Relaxed structures: MgGa2Te4

In MgGa2Te4, every Mg atom was replaced by Zn or Cd. Each began in the structure of MgGa2Te4, and the atoms and the lattice relaxed within its symmetry.

MgGa2Te4 (R-3m), relaxed in LDA (CP2K):
{"group": "R-3m", "cell": {"a": 4.2, "c": 41.124}, "sites": [["Ga", "6c", 0, 0, 0.2352], ["Mg", "3a", 0, 0, 0], ["Te", "6c", 0, 0, 0.1268], ["Te", "6c", 0, 0, 0.2967]]}

ZnGa2Te4 (R-3m), unstable to distortion according to a learned potential, relaxed in r2SCAN+D3(BJ) (our DFT code):
{"group": "R-3m", "cell": {"a": 4.166, "c": 41.554}, "sites": [["Ga", "6c", 0, 0, 0.2376], ["Te", "6c", 0, 0, 0.1247], ["Te", "6c", 0, 0, 0.2987], ["Zn", "3a", 0, 0, 0]]}

ZnGa2Te4 (R-3m), unstable to distortion according to a learned potential, relaxed in rVV10 (our DFT code):
{"group": "R-3m", "cell": {"a": 4.258, "c": 41.79}, "sites": [["Ga", "6c", 0, 0, 0.236], ["Te", "6c", 0, 0, 0.1269], ["Te", "6c", 0, 0, 0.2985], ["Zn", "3a", 0, 0, 0]]}

ZnGa2Te4 (R-3m), unstable to distortion according to a learned potential, relaxed in HSE06+D3(BJ) (our DFT code):
{"group": "R-3m", "cell": {"a": 4.119, "c": 40.572}, "sites": [["Ga", "6c", 0, 0, 0.2361], ["Te", "6c", 0, 0, 0.1269], ["Te", "6c", 0, 0, 0.2981], ["Zn", "3a", 0, 0, 0]]}

CdGa2Te4 (R-3m), unstable to distortion according to a learned potential, relaxed in r2SCAN+D3(BJ) (our DFT code):
{"group": "R-3m", "cell": {"a": 4.257, "c": 42.1}, "sites": [["Cd", "3a", 0, 0, 0], ["Ga", "6c", 0, 0, 0.2354], ["Te", "6c", 0, 0, 0.1256], ["Te", "6c", 0, 0, 0.2955]]}

CdGa2Te4 (R-3m), unstable to distortion according to a learned potential, relaxed in rVV10 (our DFT code):
{"group": "R-3m", "cell": {"a": 4.346, "c": 42.281}, "sites": [["Cd", "3a", 0, 0, 0], ["Ga", "6c", 0, 0, 0.2337], ["Te", "6c", 0, 0, 0.1279], ["Te", "6c", 0, 0, 0.2953]]}

CdGa2Te4 (R-3m), unstable to distortion according to a learned potential, relaxed in HSE06+D3(BJ) (our DFT code):
{"group": "R-3m", "cell": {"a": 4.203, "c": 41.137}, "sites": [["Cd", "3a", 0, 0, 0], ["Ga", "6c", 0, 0, 0.234], ["Te", "6c", 0, 0, 0.1277], ["Te", "6c", 0, 0, 0.295]]}

CdGa2Te4 (R-3m), unstable to distortion according to a learned potential, relaxed in LDA (CP2K):
{"group": "R-3m", "cell": {"a": 4.223, "c": 41.285}, "sites": [["Cd", "3a", 0, 0, 0], ["Ga", "6c", 0, 0, 0.2338], ["Te", "6c", 0, 0, 0.1279], ["Te", "6c", 0, 0, 0.2955]]}

CdGa2Te4 (R-3m), held on the lattice of MgGa2Te4, relaxed in r2SCAN+D3(BJ) (our DFT code):
{"group": "R-3m", "cell": {"a": 4.216, "c": 41.829}, "sites": [["Cd", "3a", 0, 0, 0], ["Ga", "6c", 0, 0, 0.2348], ["Te", "6c", 0, 0, 0.1266], ["Te", "6c", 0, 0, 0.2951]]}

CdGa2Te4 (R-3m), held on the lattice of MgGa2Te4, relaxed in rVV10 (our DFT code):
{"group": "R-3m", "cell": {"a": 4.305, "c": 41.954}, "sites": [["Cd", "3a", 0, 0, 0], ["Ga", "6c", 0, 0, 0.2331], ["Te", "6c", 0, 0, 0.1288], ["Te", "6c", 0, 0, 0.2949]]}

CdGa2Te4 (R-3m), held on the lattice of MgGa2Te4, relaxed in HSE06+D3(BJ) (our DFT code):
{"group": "R-3m", "cell": {"a": 4.158, "c": 40.874}, "sites": [["Cd", "3a", 0, 0, 0], ["Ga", "6c", 0, 0, 0.2334], ["Te", "6c", 0, 0, 0.1286], ["Te", "6c", 0, 0, 0.2945]]}
